Relaxed structures from a DFT study of Mo(NH)F2 adsorbed on Mo/N-terminated β-Mo2N(001)

They can include metastable forms and reference structures, such as a clean host or a free molecule. Learned potentials proposed many of the starting structures, and made any amorphous part.

A slab (F2HMo73N37), relaxed in rev-vdW-DF2 with the first 72 atoms held:
113
Lattice="12.0037 0 0 -3.0009 9.0027 0 0 0 27.5" pbc="T T F"
Mo 1.511 1.5 6
Mo 7.512 1.5 6
Mo -1.49 4.501 6
Mo 4.511 4.501 6
Mo 1.51 7.502 6
Mo 7.512 7.502 6
N 0.01 0 6.094
N 6.012 0 6.094
N 3.011 3.001 6.094
N 9.013 3.001 6.094
N 0.01 6.002 6.094
N 6.012 6.002 6.094
Mo 4.511 1.5 6.189
Mo 10.513 1.5 6.189
Mo 1.511 4.501 6.189
Mo 7.512 4.501 6.189
Mo -1.49 7.502 6.189
Mo 4.511 7.502 6.189
Mo 3.011 0 7.997
Mo 9.013 0 7.997
Mo 0.01 3.001 7.997
Mo 6.012 3.001 7.997
Mo 3.011 6.002 7.997
Mo 9.013 6.002 7.997
N 1.511 1.5 8.091
N 7.512 1.5 8.091
N -1.49 4.501 8.091
N 4.511 4.501 8.091
N 1.51 7.502 8.091
N 7.512 7.502 8.091
Mo 0.01 0 8.185
Mo 6.012 0 8.185
Mo 3.011 3.001 8.185
Mo 9.013 3.001 8.185
Mo 0.01 6.002 8.185
Mo 6.012 6.002 8.185
Mo 4.511 1.5 9.993
Mo 10.513 1.5 9.993
Mo 1.511 4.501 9.993
Mo 7.512 4.501 9.993
Mo -1.49 7.502 9.993
Mo 4.511 7.502 9.993
N 3.011 0 10.088
N 9.013 0 10.088
N 0.01 3.001 10.088
N 6.012 3.001 10.088
N 3.011 6.002 10.088
N 9.013 6.002 10.088
Mo 1.511 1.5 10.182
Mo 7.512 1.5 10.182
Mo -1.49 4.501 10.182
Mo 4.511 4.501 10.182
Mo 1.51 7.502 10.182
Mo 7.512 7.502 10.182
Mo 0.01 0 11.99
Mo 6.012 0 11.99
Mo 3.011 3.001 11.99
Mo 9.013 3.001 11.99
Mo 0.01 6.002 11.99
Mo 6.012 6.002 11.99
N 4.511 1.5 12.084
N 10.513 1.5 12.084
N 1.511 4.501 12.084
N 7.512 4.501 12.084
N -1.49 7.502 12.084
N 4.511 7.502 12.084
Mo 3.011 0 12.178
Mo 9.013 0 12.178
Mo 0.01 3.001 12.178
Mo 6.012 3.001 12.178
Mo 3.011 6.002 12.178
Mo 9.013 6.002 12.178
N 0.013 -0.001 14.022
N 3.027 2.986 14.042
N 0.018 5.996 14.038
Mo 1.491 1.507 14.062
N 9.007 3.007 14.063
N 6.011 5.999 14.062
Mo 1.519 7.478 14.09
N 3.014 8.999 14.051
Mo 4.576 1.55 14.236
Mo 7.5 1.505 14.169
Mo -1.486 4.532 14.167
Mo 4.524 4.484 14.163
Mo 7.538 7.513 14.16
Mo 10.526 1.5 14.259
Mo 1.514 4.482 14.259
Mo 7.49 4.476 14.257
Mo -1.52 7.478 14.255
Mo 4.505 7.489 14.265
Mo 6.049 0.017 16.049
Mo 0.021 2.984 15.957
Mo 3.039 3.037 16.037
Mo 6.02 2.995 15.986
Mo 3.019 6.005 15.967
Mo 9.063 6.045 16.046
Mo 5.992 8.996 15.97
Mo 9.032 2.966 16.051
Mo -0.073 6.001 16.115
Mo 6.001 5.996 16.054
Mo -0.073 8.923 16.119
N 1.519 1.554 16.175
N 1.57 7.481 16.204
Mo 9.026 8.929 16.163
N 10.49 4.457 16.306
N 7.465 7.492 16.291
N 7.521 1.511 16.359
N 4.538 4.494 16.351
Mo -1.118 7.79 18.036
F 0.035 6.055 18.191
N -2.707 8.772 18.178
H 8.633 8.845 18.956
F -0.259 8.183 19.687

A slab (F2HMo73N37), relaxed in rev-vdW-DF2 with the first 72 atoms held:
113
Lattice="12.0037 0 0 -3.0009 9.0027 0 0 0 27.5" pbc="T T F"
Mo 1.511 1.5 6
Mo 7.512 1.5 6
Mo -1.49 4.501 6
Mo 4.511 4.501 6
Mo 1.51 7.502 6
Mo 7.512 7.502 6
N 0.01 0 6.094
N 6.012 0 6.094
N 3.011 3.001 6.094
N 9.013 3.001 6.094
N 0.01 6.002 6.094
N 6.012 6.002 6.094
Mo 4.511 1.5 6.189
Mo 10.513 1.5 6.189
Mo 1.511 4.501 6.189
Mo 7.512 4.501 6.189
Mo -1.49 7.502 6.189
Mo 4.511 7.502 6.189
Mo 3.011 0 7.997
Mo 9.013 0 7.997
Mo 0.01 3.001 7.997
Mo 6.012 3.001 7.997
Mo 3.011 6.002 7.997
Mo 9.013 6.002 7.997
N 1.511 1.5 8.091
N 7.512 1.5 8.091
N -1.49 4.501 8.091
N 4.511 4.501 8.091
N 1.51 7.502 8.091
N 7.512 7.502 8.091
Mo 0.01 0 8.185
Mo 6.012 0 8.185
Mo 3.011 3.001 8.185
Mo 9.013 3.001 8.185
Mo 0.01 6.002 8.185
Mo 6.012 6.002 8.185
Mo 4.511 1.5 9.993
Mo 10.513 1.5 9.993
Mo 1.511 4.501 9.993
Mo 7.512 4.501 9.993
Mo -1.49 7.502 9.993
Mo 4.511 7.502 9.993
N 3.011 0 10.088
N 9.013 0 10.088
N 0.01 3.001 10.088
N 6.012 3.001 10.088
N 3.011 6.002 10.088
N 9.013 6.002 10.088
Mo 1.511 1.5 10.182
Mo 7.512 1.5 10.182
Mo -1.49 4.501 10.182
Mo 4.511 4.501 10.182
Mo 1.51 7.502 10.182
Mo 7.512 7.502 10.182
Mo 0.01 0 11.99
Mo 6.012 0 11.99
Mo 3.011 3.001 11.99
Mo 9.013 3.001 11.99
Mo 0.01 6.002 11.99
Mo 6.012 6.002 11.99
N 4.511 1.5 12.084
N 10.513 1.5 12.084
N 1.511 4.501 12.084
N 7.512 4.501 12.084
N -1.49 7.502 12.084
N 4.511 7.502 12.084
Mo 3.011 0 12.178
Mo 9.013 0 12.178
Mo 0.01 3.001 12.178
Mo 6.012 3.001 12.178
Mo 3.011 6.002 12.178
Mo 9.013 6.002 12.178
N 3.012 3.001 14.018
N 6.028 5.992 14.048
N 3.013 8.999 14.029
Mo 1.521 1.515 14.108
Mo 7.494 1.494 14.143
N 9.014 2.998 14.057
Mo 4.507 4.481 14.115
N 0 6.011 14.055
Mo 1.511 7.527 14.149
N -2.992 9 14.051
Mo -1.503 4.512 14.166
Mo 7.558 4.532 14.244
Mo -1.529 7.463 14.244
Mo 7.526 7.491 14.163
Mo 4.509 1.504 14.266
Mo 10.517 1.498 14.264
Mo 1.515 4.511 14.256
Mo 4.514 7.485 14.256
Mo -0.002 2.997 15.967
Mo 0.022 5.965 16.045
Mo 3.016 5.998 15.965
Mo 6.02 6.024 16.041
Mo 9.017 5.999 15.988
Mo 6.028 9.001 15.968
Mo 8.994 8.985 16.048
Mo 5.999 0.008 16.111
Mo 3.097 0.091 16.102
Mo 5.93 2.904 16.1
Mo 9.048 3 16.052
N 1.458 1.496 16.224
Mo 3.048 2.968 16.166
N 4.534 4.54 16.236
N 7.57 1.489 16.261
N 1.506 7.453 16.275
N 7.524 7.486 16.35
N -1.494 4.511 16.354
Mo 4.495 1.492 17.99
F 5.975 0.028 18.179
N 3.199 2.825 18.175
H 2.787 3.265 19.003
F 4.569 1.369 19.897

A slab (F2HMo73N37), relaxed in rev-vdW-DF2 with the first 72 atoms held:
113
Lattice="12.0037 0 0 -3.0009 9.0027 0 0 0 27.5" pbc="T T F"
Mo 1.511 1.5 6
Mo 7.512 1.5 6
Mo -1.49 4.501 6
Mo 4.511 4.501 6
Mo 1.51 7.502 6
Mo 7.512 7.502 6
N 0.01 0 6.094
N 6.012 0 6.094
N 3.011 3.001 6.094
N 9.013 3.001 6.094
N 0.01 6.002 6.094
N 6.012 6.002 6.094
Mo 4.511 1.5 6.189
Mo 10.513 1.5 6.189
Mo 1.511 4.501 6.189
Mo 7.512 4.501 6.189
Mo -1.49 7.502 6.189
Mo 4.511 7.502 6.189
Mo 3.011 0 7.997
Mo 9.013 0 7.997
Mo 0.01 3.001 7.997
Mo 6.012 3.001 7.997
Mo 3.011 6.002 7.997
Mo 9.013 6.002 7.997
N 1.511 1.5 8.091
N 7.512 1.5 8.091
N -1.49 4.501 8.091
N 4.511 4.501 8.091
N 1.51 7.502 8.091
N 7.512 7.502 8.091
Mo 0.01 0 8.185
Mo 6.012 0 8.185
Mo 3.011 3.001 8.185
Mo 9.013 3.001 8.185
Mo 0.01 6.002 8.185
Mo 6.012 6.002 8.185
Mo 4.511 1.5 9.993
Mo 10.513 1.5 9.993
Mo 1.511 4.501 9.993
Mo 7.512 4.501 9.993
Mo -1.49 7.502 9.993
Mo 4.511 7.502 9.993
N 3.011 0 10.088
N 9.013 0 10.088
N 0.01 3.001 10.088
N 6.012 3.001 10.088
N 3.011 6.002 10.088
N 9.013 6.002 10.088
Mo 1.511 1.5 10.182
Mo 7.512 1.5 10.182
Mo -1.49 4.501 10.182
Mo 4.511 4.501 10.182
Mo 1.51 7.502 10.182
Mo 7.512 7.502 10.182
Mo 0.01 0 11.99
Mo 6.012 0 11.99
Mo 3.011 3.001 11.99
Mo 9.013 3.001 11.99
Mo 0.01 6.002 11.99
Mo 6.012 6.002 11.99
N 4.511 1.5 12.084
N 10.513 1.5 12.084
N 1.511 4.501 12.084
N 7.512 4.501 12.084
N -1.49 7.502 12.084
N 4.511 7.502 12.084
Mo 3.011 0 12.178
Mo 9.013 0 12.178
Mo 0.01 3.001 12.178
Mo 6.012 3.001 12.178
Mo 3.011 6.002 12.178
Mo 9.013 6.002 12.178
Mo 1.507 7.478 13.869
N 0.011 0.007 14.069
N 3.009 3.007 14.052
N 8.997 2.985 14.054
Mo 4.563 4.456 14.119
Mo 10.505 4.486 14.059
N 0.003 6.014 14.079
N 6.018 5.997 14.055
N 3.005 8.995 14.086
Mo 1.498 1.523 14.17
Mo 7.501 1.484 14.192
Mo 7.521 7.501 14.17
Mo 4.537 1.544 14.254
Mo 10.525 1.502 14.277
Mo 1.471 4.503 14.273
Mo 7.504 4.501 14.264
Mo -1.509 7.454 14.27
Mo 4.53 7.548 14.257
N 1.548 7.535 15.866
Mo 3.114 0.064 16.03
Mo -0.004 2.997 15.972
Mo 6.007 3.036 15.996
Mo 8.994 2.991 16.049
Mo 2.985 3.052 16.039
Mo 3.033 6.033 16.004
Mo 5.98 6.044 16.045
Mo 9.009 5.998 15.966
Mo 6.023 8.991 15.992
Mo 6.038 0.121 16.131
Mo -2.934 8.99 16.058
N 10.478 4.486 16.22
Mo -0.021 5.981 16.196
N 1.5 1.544 16.344
N 4.535 4.501 16.314
N 7.527 7.509 16.338
N 7.561 1.536 16.388
N 4.523 0.133 17.678
Mo 1.497 7.139 17.893
F 0.081 5.683 18.289
H 4.457 0.781 18.471
F 2.035 6.838 19.691

A slab (F2HMo73N37), relaxed in rev-vdW-DF2 with the first 72 atoms held:
113
Lattice="12.0037 0 0 -3.0009 9.0027 0 0 0 27.5" pbc="T T F"
Mo 1.511 1.5 6
Mo 7.512 1.5 6
Mo -1.49 4.501 6
Mo 4.511 4.501 6
Mo 1.51 7.502 6
Mo 7.512 7.502 6
N 0.01 0 6.094
N 6.012 0 6.094
N 3.011 3.001 6.094
N 9.013 3.001 6.094
N 0.01 6.002 6.094
N 6.012 6.002 6.094
Mo 4.511 1.5 6.189
Mo 10.513 1.5 6.189
Mo 1.511 4.501 6.189
Mo 7.512 4.501 6.189
Mo -1.49 7.502 6.189
Mo 4.511 7.502 6.189
Mo 3.011 0 7.997
Mo 9.013 0 7.997
Mo 0.01 3.001 7.997
Mo 6.012 3.001 7.997
Mo 3.011 6.002 7.997
Mo 9.013 6.002 7.997
N 1.511 1.5 8.091
N 7.512 1.5 8.091
N -1.49 4.501 8.091
N 4.511 4.501 8.091
N 1.51 7.502 8.091
N 7.512 7.502 8.091
Mo 0.01 0 8.185
Mo 6.012 0 8.185
Mo 3.011 3.001 8.185
Mo 9.013 3.001 8.185
Mo 0.01 6.002 8.185
Mo 6.012 6.002 8.185
Mo 4.511 1.5 9.993
Mo 10.513 1.5 9.993
Mo 1.511 4.501 9.993
Mo 7.512 4.501 9.993
Mo -1.49 7.502 9.993
Mo 4.511 7.502 9.993
N 3.011 0 10.088
N 9.013 0 10.088
N 0.01 3.001 10.088
N 6.012 3.001 10.088
N 3.011 6.002 10.088
N 9.013 6.002 10.088
Mo 1.511 1.5 10.182
Mo 7.512 1.5 10.182
Mo -1.49 4.501 10.182
Mo 4.511 4.501 10.182
Mo 1.51 7.502 10.182
Mo 7.512 7.502 10.182
Mo 0.01 0 11.99
Mo 6.012 0 11.99
Mo 3.011 3.001 11.99
Mo 9.013 3.001 11.99
Mo 0.01 6.002 11.99
Mo 6.012 6.002 11.99
N 4.511 1.5 12.084
N 10.513 1.5 12.084
N 1.511 4.501 12.084
N 7.512 4.501 12.084
N -1.49 7.502 12.084
N 4.511 7.502 12.084
Mo 3.011 0 12.178
Mo 9.013 0 12.178
Mo 0.01 3.001 12.178
Mo 6.012 3.001 12.178
Mo 3.011 6.002 12.178
Mo 9.013 6.002 12.178
N 9.025 2.992 14.049
N -2.976 8.982 14.047
N 5.997 0.021 14.052
Mo 7.534 1.51 14.15
N 3.012 3.004 14.056
Mo -1.478 4.465 14.122
N 0.012 5.998 14.052
N 5.999 6.013 14.05
Mo 7.478 7.508 14.125
Mo 1.527 1.485 14.154
Mo 10.514 1.481 14.25
Mo 4.512 4.53 14.153
Mo 1.495 7.513 14.156
Mo 4.473 1.474 14.261
Mo 1.509 4.497 14.258
Mo 7.508 4.498 14.26
Mo -1.443 7.537 14.255
Mo 4.51 7.525 14.253
Mo 0 0.043 16.036
Mo 9.011 0.003 15.98
Mo 0.013 2.996 15.974
Mo 2.965 3 16.047
Mo 6.007 3.006 16.027
Mo 0.047 6.001 16.044
Mo 3.005 5.999 15.976
Mo 0.007 8.997 15.98
Mo 3.02 8.953 16.04
Mo 8.931 3.065 16.113
Mo 6.084 5.93 16.114
Mo 9.012 5.994 16.064
N -1.429 4.464 16.245
N 1.518 1.484 16.347
N 7.505 1.454 16.278
N 4.449 4.517 16.278
N 1.503 7.51 16.348
N 7.492 7.555 16.25
Mo 7.518 4.508 17.913
F 6.042 3.041 18.098
N 8.834 5.819 18.073
H 9.286 6.272 18.872
F 7.422 4.408 19.819

A slab (F2HMo73N37), relaxed in rev-vdW-DF2 with the first 72 atoms held:
113
Lattice="12.0037 0 0 -3.0009 9.0027 0 0 0 27.5" pbc="T T F"
Mo 1.511 1.5 6
Mo 7.512 1.5 6
Mo -1.49 4.501 6
Mo 4.511 4.501 6
Mo 1.51 7.502 6
Mo 7.512 7.502 6
N 0.01 0 6.094
N 6.012 0 6.094
N 3.011 3.001 6.094
N 9.013 3.001 6.094
N 0.01 6.002 6.094
N 6.012 6.002 6.094
Mo 4.511 1.5 6.189
Mo 10.513 1.5 6.189
Mo 1.511 4.501 6.189
Mo 7.512 4.501 6.189
Mo -1.49 7.502 6.189
Mo 4.511 7.502 6.189
Mo 3.011 0 7.997
Mo 9.013 0 7.997
Mo 0.01 3.001 7.997
Mo 6.012 3.001 7.997
Mo 3.011 6.002 7.997
Mo 9.013 6.002 7.997
N 1.511 1.5 8.091
N 7.512 1.5 8.091
N -1.49 4.501 8.091
N 4.511 4.501 8.091
N 1.51 7.502 8.091
N 7.512 7.502 8.091
Mo 0.01 0 8.185
Mo 6.012 0 8.185
Mo 3.011 3.001 8.185
Mo 9.013 3.001 8.185
Mo 0.01 6.002 8.185
Mo 6.012 6.002 8.185
Mo 4.511 1.5 9.993
Mo 10.513 1.5 9.993
Mo 1.511 4.501 9.993
Mo 7.512 4.501 9.993
Mo -1.49 7.502 9.993
Mo 4.511 7.502 9.993
N 3.011 0 10.088
N 9.013 0 10.088
N 0.01 3.001 10.088
N 6.012 3.001 10.088
N 3.011 6.002 10.088
N 9.013 6.002 10.088
Mo 1.511 1.5 10.182
Mo 7.512 1.5 10.182
Mo -1.49 4.501 10.182
Mo 4.511 4.501 10.182
Mo 1.51 7.502 10.182
Mo 7.512 7.502 10.182
Mo 0.01 0 11.99
Mo 6.012 0 11.99
Mo 3.011 3.001 11.99
Mo 9.013 3.001 11.99
Mo 0.01 6.002 11.99
Mo 6.012 6.002 11.99
N 4.511 1.5 12.084
N 10.513 1.5 12.084
N 1.511 4.501 12.084
N 7.512 4.501 12.084
N -1.49 7.502 12.084
N 4.511 7.502 12.084
Mo 3.011 0 12.178
Mo 9.013 0 12.178
Mo 0.01 3.001 12.178
Mo 6.012 3.001 12.178
Mo 3.011 6.002 12.178
Mo 9.013 6.002 12.178
N 3.02 2.997 14.049
N 0.005 6.011 14.049
N 3.025 8.987 14.046
N -0.003 0.014 14.053
Mo 1.515 1.527 14.139
N 9.01 3.006 14.057
Mo -1.476 4.516 14.145
Mo 4.515 4.474 14.122
N 6.013 5.999 14.05
Mo 1.487 7.501 14.126
Mo 4.517 1.476 14.248
Mo 7.524 1.491 14.158
Mo 1.487 4.481 14.237
Mo 4.556 7.536 14.245
Mo 7.506 7.504 14.162
Mo 10.485 1.482 14.253
Mo 7.511 4.5 14.264
Mo -1.499 7.525 14.251
Mo 3.008 0.01 15.966
Mo 6.019 0.022 16.037
Mo 6.023 2.998 15.972
Mo 6.028 6.016 16.044
Mo 9.009 6.001 15.977
Mo 6.014 8.999 15.982
Mo 8.998 8.983 16.047
Mo 2.922 3.016 16.115
Mo 8.993 2.982 16.055
Mo 0.053 3.058 16.052
Mo 0.032 5.923 16.116
Mo 2.999 5.984 16.09
N 4.572 4.455 16.232
N 1.475 7.559 16.238
N 1.474 1.455 16.276
N 7.522 1.48 16.346
N 10.449 4.491 16.273
N 7.505 7.502 16.348
Mo 1.565 4.554 18.022
N 2.881 5.864 18.081
F 2.799 2.979 18.266
F -0.003 5.796 18.266
H 3.315 6.285 18.914
